Relaxed structures from a DFT study of Ir substituting for Al at the asymmetric 52.2° grain boundary (3 -4 0)/(2 -11 10) (Σ75) in CsCl-type IrAl

They can include metastable forms and reference structures, such as a clean host or a free molecule. Learned potentials proposed many of the starting structures, and made any amorphous part.

A form of the boundary (Al157Ir165), relaxed in r2SCAN:
322
Lattice="8.9808 0 -0.0004 -2.9936 14.968 0.0047 1.3058 -11.5299 33.0538" pbc="T T T"
Ir 4.49 0 0
Ir 7.483 0.011 -0.003
Ir -1.497 14.967 0.002
Al -0.013 12.863 0.308
Al 2.984 12.866 0.304
Al 5.978 12.865 0.306
Ir -1.51 10.761 0.593
Ir 1.483 10.767 0.59
Ir 4.476 10.77 0.581
Al -0.009 8.67 0.889
Al 2.982 8.671 0.885
Al 5.978 8.671 0.89
Ir 1.501 6.58 1.207
Ir 4.492 6.585 1.199
Ir 7.488 6.584 1.207
Al 0.014 4.498 1.53
Al 3.004 4.495 1.525
Al 6.002 4.5 1.526
Ir 1.513 2.391 1.787
Ir 4.51 2.394 1.777
Ir 7.502 2.408 1.772
Al 0.001 0.291 2.092
Al 3.02 0.287 2.08
Al 5.994 0.292 2.081
Ir -1.503 13.166 2.376
Ir 1.49 13.164 2.384
Ir 4.477 13.166 2.374
Al -0.016 11.064 2.7
Al 2.97 11.063 2.694
Al 5.953 11.066 2.687
Ir -1.513 8.949 2.971
Ir 1.482 8.953 2.972
Ir 4.456 8.96 2.958
Al 0.021 6.862 3.35
Al 5.962 6.861 3.338
Al 2.992 6.863 3.356
Ir 1.52 4.783 3.608
Ir 4.498 4.778 3.588
Ir 7.502 4.795 3.603
Al 0.038 2.708 3.902
Al 3.038 2.694 3.894
Al 6.024 2.69 3.887
Ir 1.555 0.575 4.12
Ir 7.486 0.588 4.12
Ir 4.524 0.58 4.152
Al 2.989 -1.531 4.539
Al 5.976 -1.518 4.53
Al 8.943 -1.532 4.511
Ir 1.472 11.347 4.744
Ir -1.548 11.357 4.71
Ir 4.428 11.352 4.733
Al 5.914 9.258 5.02
Al 2.907 9.24 5.135
Al -0.019 9.257 5.087
Ir -1.507 7.148 5.386
Ir 1.473 7.154 5.423
Ir 4.497 7.157 5.392
Al 5.993 5.069 5.824
Ir 1.613 3.02 5.947
Ir 4.573 2.986 5.921
Ir 7.532 2.965 5.915
Al 0.057 5.065 5.853
Al 3.055 5.132 5.886
Al 0.117 0.871 6.049
Al 3.142 0.839 6.288
Ir 7.46 -1.259 6.537
Al 5.923 0.838 6.463
Ir 1.47 -1.264 6.557
Ir 4.485 -1.251 6.57
Al -0.118 11.695 6.872
Al 5.888 11.678 6.921
Ir 4.435 9.544 7.025
Ir -1.645 9.599 6.985
Al 2.954 11.702 7.066
Ir 1.324 9.688 7.189
Al -0.098 7.316 7.548
Al 6.065 7.374 7.596
Ir 7.453 5.225 7.871
Ir 7.864 0.994 8.025
Al 0.14 3.284 8.037
Ir 4.537 5.25 7.967
Ir 1.649 5.435 8.024
Ir 1.606 1.141 8.103
Ir 5.979 2.735 8.237
Al 3.3 3.015 8.156
Al 2.848 -0.888 8.862
Ir 4.093 7.803 9.012
Ir 1.215 -2.915 9.167
Al 7.646 -2.076 9.191
Al 1.723 8.342 9.165
Al 5.748 9.836 9.162
Ir -0.678 9.12 9.286
Ir 3.198 10.545 9.324
Al 0.753 11.218 9.375
Ir 5.145 -1.587 9.583
Al 6.465 0.568 9.933
Ir 0.189 -0.176 9.965
Ir 4.042 1.313 10.039
Al 1.595 2.026 10.311
Ir 8.085 2.677 10.294
Al 0.565 4.808 10.287
Al 5.543 3.429 10.437
Ir 3.08 4.132 10.452
Al 4.736 6.085 10.602
Ir 7.148 5.401 10.742
Ir 2.191 6.726 10.926
Al -0.316 7.399 10.926
Ir 6.194 8.212 11.104
Al 3.687 8.879 11.196
Al -1.33 10.359 11.311
Ir 8.167 -3.936 11.392
Ir 1.201 9.592 11.365
Al 5.658 -3.237 11.47
Ir 3.148 -2.57 11.629
Al 0.688 -1.899 11.618
Ir 7.12 -1.17 11.816
Al 4.6 -0.464 11.811
Ir 2.146 0.216 12.076
Al -0.38 0.938 12.1
Ir 6.083 1.631 12.269
Al 3.601 2.342 12.292
Ir 1.112 3.074 12.491
Al 7.603 3.739 12.541
Ir 5.103 4.432 12.709
Al 2.639 5.111 12.782
Ir 0.162 5.811 12.911
Al 6.65 6.512 12.939
Ir 4.172 7.204 13.086
Al 1.671 7.878 13.142
Ir -0.827 8.612 13.273
Al 5.66 9.318 13.294
Al 3.649 -4.241 13.516
Ir 3.173 10.017 13.46
Ir 1.148 -3.553 13.619
Al 7.639 -2.855 13.676
Ir 5.139 -2.159 13.815
Al 2.649 -1.462 13.896
Ir 0.142 -0.773 14.018
Al 6.629 -0.077 14.087
Ir 4.141 0.632 14.238
Al 1.642 1.323 14.289
Ir 8.12 2.027 14.44
Al 5.625 2.723 14.541
Ir 3.129 3.417 14.663
Al 0.64 4.126 14.768
Ir 7.13 4.817 14.867
Al 4.641 5.518 14.968
Ir 2.158 6.219 15.08
Al -0.346 6.915 15.141
Ir 6.148 7.614 15.254
Al 3.657 8.313 15.331
Ir 1.157 9.01 15.443
Al 1.65 -5.262 15.517
Ir 8.142 -4.557 15.617
Al 5.645 -3.86 15.704
Ir 3.142 -3.165 15.804
Al 0.651 -2.464 15.901
Ir 7.137 -1.768 16.002
Al 4.643 -1.062 16.095
Ir 2.147 -0.368 16.206
Al -0.345 0.327 16.302
Ir 6.148 1.03 16.422
Al 3.646 1.724 16.529
Ir 1.144 2.418 16.63
Al 7.637 3.121 16.75
Ir 5.145 3.816 16.846
Al 2.649 4.51 16.958
Ir 0.155 5.216 17.051
Al 6.641 5.912 17.152
Ir 4.15 6.613 17.248
Al 1.647 7.308 17.348
Ir -0.85 8.005 17.436
Al 5.641 8.71 17.536
Ir 6.135 -5.562 17.61
Al 3.634 -4.865 17.722
Ir 1.143 -4.166 17.798
Al 7.637 -3.467 17.911
Ir 5.134 -2.77 17.973
Al 2.651 -2.07 18.085
Ir 0.162 -1.368 18.185
Al 6.652 -0.677 18.285
Ir 4.162 0.031 18.389
Al 1.667 0.726 18.511
Ir -0.828 1.421 18.613
Al 5.649 2.125 18.763
Ir 3.15 2.817 18.815
Al 0.663 3.525 18.966
Ir 7.15 4.221 19.035
Al 4.643 4.911 19.157
Ir 2.153 5.608 19.238
Al -0.348 6.304 19.376
Ir 6.144 7.001 19.434
Al 3.642 7.689 19.537
Ir 4.119 -6.569 19.592
Al 1.632 -5.87 19.759
Ir 8.119 -5.164 19.78
Al 5.62 -4.429 19.911
Ir 3.119 -3.755 19.967
Al 0.642 -3.064 20.114
Ir 7.13 -2.362 20.142
Al 4.653 -1.662 20.27
Ir 2.189 -0.984 20.344
Al -0.312 -0.291 20.512
Ir 6.18 0.375 20.562
Al 3.69 1.106 20.76
Ir 1.208 1.817 20.783
Al 7.672 2.511 20.952
Ir 5.146 3.233 20.976
Al 2.691 3.913 21.242
Ir 0.172 4.619 21.237
Al 6.603 5.347 21.434
Ir 4.144 6.018 21.423
Al 1.634 6.685 21.583
Al 8.622 -6.911 21.741
Ir 6.091 -6.143 21.688
Ir -0.875 7.384 21.66
Al 3.605 -5.431 21.857
Ir 1.097 -4.764 21.949
Al 7.608 -3.95 22.126
Ir 5.101 -3.278 22.126
Ir 0.143 -1.952 22.311
Al 2.556 -2.637 22.451
Ir 4.212 -0.684 22.601
Al 1.748 0.019 22.616
Al 5.696 1.423 22.742
Al 6.727 -1.36 22.766
Ir -0.793 0.771 22.759
Ir 3.25 2.135 23.014
Al 0.826 2.881 23.12
Ir 7.102 3.624 23.087
Ir 2.147 5.035 23.47
Al 6.538 -7.769 23.678
Ir 4.094 -7.097 23.729
Ir 7.97 -5.671 23.767
Al 1.544 -6.388 23.891
Al 5.568 -4.894 23.887
Al -0.354 5.524 23.862
Ir 6.076 6.363 23.886
Ir 3.198 -4.354 24.041
Al 4.444 4.337 24.19
Ir 1.312 0.714 24.816
Al 3.992 0.434 24.896
Ir 5.685 2.308 24.95
Ir 5.643 -1.986 25.029
Al 7.152 0.165 25.016
Ir -0.572 2.454 25.028
Ir 2.754 -1.802 25.086
Ir -0.162 -1.777 25.181
Al 1.227 -3.925 25.457
Al 7.389 -3.867 25.504
Ir 5.968 -6.24 25.863
Al 4.338 -8.254 25.986
Ir 2.857 -6.095 26.027
Al 1.404 -8.23 26.132
Ir 8.937 -6.151 26.068
Al 7.409 -8.247 26.181
Ir -0.168 4.708 26.516
Ir 2.807 4.699 26.483
Ir 5.822 4.712 26.496
Al 1.369 2.611 26.59
Al 4.15 2.609 26.765
Al 7.174 2.578 27.004
Ir 5.679 0.428 27.106
Ir -0.241 0.484 27.138
Ir 2.719 0.462 27.131
Al 4.237 -1.683 27.166
Al 1.298 -1.621 27.229
Al 7.234 -1.617 27.2
Ir 5.818 -3.706 27.63
Ir 2.794 -3.708 27.66
Ir 8.799 -3.699 27.667
Al 4.384 -5.791 27.918
Al 1.378 -5.81 28.032
Al 7.311 -5.809 27.966
Ir 2.864 -7.904 28.32
Ir 5.82 -7.899 28.309
Ir 8.84 -7.909 28.342
Al -1.651 4.981 28.542
Al 1.316 4.967 28.523
Al 4.302 4.98 28.513
Ir -0.194 2.86 28.932
Ir 2.768 2.869 28.901
Ir 5.736 2.874 28.933
Al 7.253 0.741 29.15
Al 1.268 0.759 29.165
Al 4.254 0.754 29.159
Ir -0.21 -1.347 29.45
Ir 5.771 -1.335 29.444
Ir 2.794 -1.33 29.465
Al 1.33 -3.413 29.714
Al 4.3 -3.415 29.697
Al 7.271 -3.414 29.703
Ir 2.836 -5.512 30.095
Ir 5.81 -5.505 30.081
Ir 8.804 -5.501 30.082
Al 1.338 -7.617 30.365
Al 4.322 -7.615 30.358
Al 7.307 -7.616 30.353
Ir 2.815 -9.718 30.679
Ir 5.801 -9.716 30.669
Ir 8.794 -9.718 30.677
Al 1.298 3.156 30.971
Al 4.272 3.161 30.973
Al 7.291 3.157 30.96
Ir -0.211 1.041 31.281
Ir 2.782 1.054 31.276
Ir 5.778 1.057 31.266
Al 1.29 -1.052 31.527
Al 7.277 -1.05 31.523
Al 4.287 -1.047 31.528
Ir -0.196 -3.136 31.846
Ir 5.791 -3.131 31.846
Ir 2.8 -3.137 31.854
Al 1.313 -5.223 32.163
Al 4.309 -5.222 32.168
Al 7.301 -5.222 32.163
Ir 2.816 -7.322 32.471
Ir 5.809 -7.319 32.463
Ir 8.802 -7.313 32.459
Al 1.314 -9.417 32.747
Al 4.308 -9.417 32.749
Al 7.305 -9.415 32.744

A form of the boundary (Al157Ir165), relaxed in r2SCAN:
322
Lattice="8.9808 0 -0.003 -2.9936 14.968 -0.0034 3.5378 -7.1386 33.0346" pbc="T T T"
Ir 4.49 0 0
Ir 7.483 0.003 0.007
Ir -1.507 14.955 -0.004
Al -0.009 12.875 0.304
Al 2.988 12.877 0.309
Al 5.98 12.878 0.305
Ir -1.506 10.775 0.58
Ir 1.489 10.775 0.588
Ir 4.482 10.775 0.586
Al -0.001 8.673 0.883
Al 2.987 8.672 0.88
Al 5.982 8.673 0.881
Ir 1.499 6.587 1.204
Ir 4.493 6.589 1.201
Ir 7.489 6.582 1.206
Al 0.01 4.493 1.517
Al 3.002 4.496 1.51
Al 5.998 4.49 1.514
Ir 1.504 2.388 1.774
Ir 4.502 2.388 1.773
Ir 7.496 2.389 1.79
Al 2.994 0.292 2.111
Al 5.982 0.295 2.128
Al 8.992 0.294 2.124
Ir -1.505 13.167 2.379
Ir 1.489 13.163 2.39
Ir 4.483 13.175 2.389
Al -0.01 11.067 2.683
Al 2.982 11.071 2.682
Al 5.968 11.075 2.677
Ir -1.504 8.966 2.951
Ir 1.491 8.965 2.961
Ir 4.476 8.969 2.957
Al 5.988 6.866 3.328
Al 0.003 6.875 3.364
Al 2.999 6.868 3.36
Ir 1.506 4.788 3.568
Ir 4.508 4.784 3.559
Ir 7.5 4.775 3.596
Al 3.01 2.675 3.849
Al 0.022 2.681 3.898
Al 6.022 2.678 3.892
Ir 1.511 0.591 4.182
Ir 4.484 0.589 4.178
Ir 7.493 0.591 4.192
Al -0.028 13.482 4.511
Al 2.973 13.479 4.538
Al 5.984 13.485 4.54
Ir 1.482 11.345 4.741
Ir -1.527 11.366 4.713
Ir 4.459 11.38 4.738
Al 5.952 9.234 5.011
Al -0.007 9.239 5.067
Al 2.975 9.243 5.072
Ir 1.501 7.185 5.403
Ir 4.501 7.153 5.39
Ir 7.466 7.158 5.392
Al 6.012 5.082 5.741
Al 0.044 5.09 5.751
Al 3.033 5.106 5.791
Ir 1.585 2.99 5.886
Ir 4.517 2.976 5.852
Ir 7.549 2.945 5.966
Al 5.953 0.855 6.333
Al 9.063 0.89 6.361
Ir 1.502 -1.175 6.602
Ir 4.423 -1.212 6.55
Ir 7.459 -1.186 6.582
Al 3.008 0.923 6.736
Al -0.071 11.626 6.791
Al 2.997 11.706 6.894
Al 5.901 11.757 6.866
Ir 4.494 9.571 7.05
Ir 7.39 9.559 7.006
Ir 1.488 9.521 7.116
Al -0.212 7.414 7.688
Ir 7.502 5.233 7.79
Ir 4.601 5.265 7.808
Ir 1.525 5.502 7.785
Al 3.389 7.453 7.831
Al 5.887 3.028 7.941
Al 0.278 3.3 7.998
Ir 3.078 3.044 8.148
Ir 7.562 1.136 8.362
Ir 6.085 7.57 8.466
Al 5.577 -0.627 8.811
Ir -1.571 12.039 8.83
Ir 1.309 12.027 8.775
Al 9.276 -0.567 9.009
Ir 2.922 -0.54 9.01
Al -0.235 9.819 9.009
Al 5.875 10.096 9.009
Al 2.935 10.147 9.095
Ir 4.314 12.431 9.171
Ir 1.592 7.766 9.5
Al 3.786 1.5 9.829
Ir 1.156 1.968 9.897
Al 7.618 2.913 10.04
Ir 5.058 3.625 10.142
Al 2.574 4.435 10.077
Ir 0.138 4.922 10.235
Al 6.581 5.663 10.165
Ir 4.114 6.424 10.43
Ir -0.813 7.629 10.683
Al 5.763 8.287 10.839
Al -0.125 12.506 10.996
Ir 3.346 8.983 11.14
Ir 7.282 10.395 11.126
Al 0.91 9.664 11.187
Al 4.778 11.037 11.247
Al 6.827 -1.072 11.305
Ir 2.344 11.766 11.324
Ir 9.281 -1.862 11.358
Al 1.818 0.197 11.506
Ir 4.364 -0.38 11.553
Ir 8.221 0.996 11.736
Al 5.752 1.732 11.806
Al 0.712 3.163 12.039
Ir 3.206 2.438 12.061
Ir 7.172 3.879 12.258
Al 4.665 4.613 12.343
Ir 2.201 5.236 12.472
Al -0.263 5.941 12.493
Ir 6.234 6.61 12.714
Al 3.743 7.247 12.816
Ir 1.248 7.948 12.931
Al 7.772 8.69 12.953
Ir 5.301 9.389 13.164
Al 2.78 10.118 13.227
Ir 0.286 10.823 13.292
Al 6.777 11.504 13.335
Ir 7.275 -2.759 13.472
Al 4.768 -2.055 13.468
Ir 2.266 -1.383 13.558
Al 8.764 -0.674 13.599
Ir 6.261 0.02 13.763
Al 3.761 0.707 13.811
Ir 1.26 1.416 13.971
Al 7.746 2.101 14.02
Ir 5.238 2.829 14.207
Al 2.726 3.535 14.294
Ir 0.23 4.211 14.424
Al 6.735 4.914 14.557
Ir 4.242 5.611 14.69
Al 1.738 6.293 14.779
Ir 8.232 6.992 14.895
Al 5.762 7.695 14.99
Ir 3.265 8.39 15.099
Al 0.768 9.086 15.139
Ir 7.27 9.792 15.275
Al 4.771 10.501 15.351
Ir 2.265 11.201 15.45
Al 2.756 -3.063 15.518
Ir 9.249 -2.365 15.611
Al 6.756 -1.659 15.685
Ir 4.253 -0.972 15.761
Al 1.761 -0.278 15.839
Ir 8.256 0.424 15.957
Al 5.765 1.118 16.036
Ir 3.268 1.818 16.164
Al 0.768 2.513 16.271
Ir 7.257 3.212 16.406
Al 4.757 3.91 16.517
Ir 2.257 4.608 16.632
Al 8.746 5.306 16.766
Ir 6.246 6.002 16.873
Al 3.749 6.701 17.001
Ir 1.258 7.396 17.081
Al 7.753 8.098 17.198
Ir 5.261 8.792 17.276
Al 2.758 9.478 17.353
Ir 0.265 10.184 17.426
Al 6.758 10.883 17.519
Ir 7.249 -3.381 17.587
Al 4.743 -2.681 17.686
Ir 2.244 -1.972 17.762
Al 8.746 -1.266 17.898
Ir 6.249 -0.57 17.938
Al 3.752 0.125 18.047
Ir 1.282 0.828 18.142
Al 7.776 1.527 18.258
Ir 5.272 2.209 18.347
Al 2.779 2.906 18.48
Ir 9.284 3.609 18.613
Al 6.788 4.285 18.743
Ir 4.276 4.99 18.83
Al 1.768 5.719 19.017
Ir 8.254 6.403 19.066
Al 5.753 7.113 19.226
Ir 3.253 7.8 19.274
Al 0.75 8.494 19.438
Ir 7.248 9.203 19.48
Al 4.746 9.875 19.569
Ir 2.239 10.579 19.565
Al 2.737 -3.685 19.703
Ir 9.228 -3.003 19.745
Al 6.734 -2.298 19.811
Ir 4.213 -1.569 19.873
Al 1.742 -0.87 20.084
Ir 8.266 -0.128 20.107
Al 5.771 0.572 20.221
Ir 3.28 1.21 20.323
Al 9.777 1.879 20.544
Ir 7.313 2.583 20.565
Al 4.849 3.207 20.694
Ir 2.342 3.94 20.78
Al 8.802 4.657 20.998
Ir 6.308 5.382 20.976
Al 3.762 6.088 21.231
Ir 1.293 6.824 21.301
Al 7.696 7.622 21.531
Ir 5.15 8.2 21.484
Ir 7.17 -3.946 21.713
Al 2.687 8.892 21.733
Ir 0.233 9.682 21.679
Al 4.736 -3.217 21.79
Al 8.604 -1.844 21.85
Ir 2.232 -2.576 21.911
Ir 6.168 -1.164 21.897
Al 9.639 -4.686 22.041
Al 3.751 -0.467 22.198
Ir 10.327 0.191 22.354
Ir 5.4 1.396 22.607
Ir 9.376 2.898 22.802
Al 2.933 2.157 22.872
Ir 4.456 4.195 22.895
Al 6.94 3.384 22.96
Al 1.896 4.907 22.997
Ir 8.358 5.852 23.14
Al 5.728 6.32 23.208
Ir 7.922 0.053 23.537
Ir 5.2 -4.611 23.866
Al 6.579 -2.327 23.942
Al 3.639 -2.276 24.028
Al 9.749 -2 24.028
Al 0.237 8.387 24.028
Ir 6.592 8.359 24.027
Ir 11.085 -4.219 24.207
Al 3.937 8.446 24.226
Ir 8.205 -4.207 24.262
Ir 3.429 0.25 24.571
Ir 1.952 6.684 24.676
Ir 6.436 4.775 24.89
Al 9.236 4.52 25.039
Al 3.627 4.792 25.096
Al 6.125 0.367 25.206
Ir 2.012 2.586 25.247
Ir 4.913 2.555 25.229
Al 9.726 0.406 25.349
Ir 7.989 2.318 25.252
Ir 8.026 -1.701 25.921
Ir 5.02 -1.751 25.987
Ir 2.124 -1.739 26.031
Al 6.517 -3.886 26.143
Al 3.613 -3.937 26.171
Al 9.585 -3.806 26.246
Al 6.506 6.897 26.301
Ir 8.012 8.994 26.435
Ir 2.055 9.006 26.455
Ir 5.091 9.032 26.487
Al 0.451 6.93 26.676
Al 3.561 6.965 26.704
Ir 1.964 4.874 27.071
Al 6.481 2.713 27.247
Ir 4.997 4.843 27.185
Ir 7.929 4.829 27.151
Al 3.502 2.738 27.297
Al 9.47 2.73 27.286
Ir 8.013 0.634 27.634
Ir 2.048 0.661 27.645
Ir 5.013 0.667 27.647
Al 3.562 -1.414 28.027
Al 6.539 -1.423 27.965
Al 9.521 -1.419 27.97
Ir 5.055 -3.561 28.299
Ir 8.032 -3.526 28.296
Ir 11.041 -3.546 28.324
Al 3.53 -5.665 28.497
Al 6.541 -5.659 28.499
Al 9.542 -5.662 28.526
Ir 2.021 7.229 28.846
Ir 5.03 7.231 28.859
Ir 8.003 7.228 28.855
Al 3.492 5.142 29.145
Al 9.492 5.139 29.139
Al 6.503 5.145 29.188
Ir 2.014 3.045 29.441
Ir 5.006 3.036 29.479
Ir 8.008 3.031 29.469
Al 9.511 0.944 29.673
Al 3.526 0.954 29.709
Al 6.515 0.951 29.677
Ir 5.038 -1.15 30.08
Ir 8.023 -1.145 30.076
Ir 11.017 -1.146 30.086
Al 3.546 -3.255 30.36
Al 6.532 -3.252 30.356
Al 9.524 -3.247 30.354
Ir 5.031 -5.355 30.648
Ir 8.025 -5.344 30.648
Ir 11.019 -5.348 30.658
Al 0.522 7.525 30.913
Al 3.532 7.525 30.909
Al 6.52 7.527 30.926
Ir 2.018 5.43 31.248
Ir 5.012 5.432 31.264
Ir 8.01 5.431 31.263
Al 3.516 3.329 31.524
Al 6.512 3.324 31.527
Al 9.504 3.327 31.52
Ir 2.025 1.238 31.831
Ir 5.021 1.23 31.836
Ir 8.015 1.232 31.834
Al 3.532 -0.854 32.156
Al 6.527 -0.853 32.157
Al 9.515 -0.853 32.154
Ir 8.025 -2.955 32.45
Ir 5.032 -2.955 32.451
Ir 11.02 -2.955 32.457
Al 3.534 -5.059 32.732
Al 6.526 -5.057 32.728
Al 9.523 -5.055 32.733
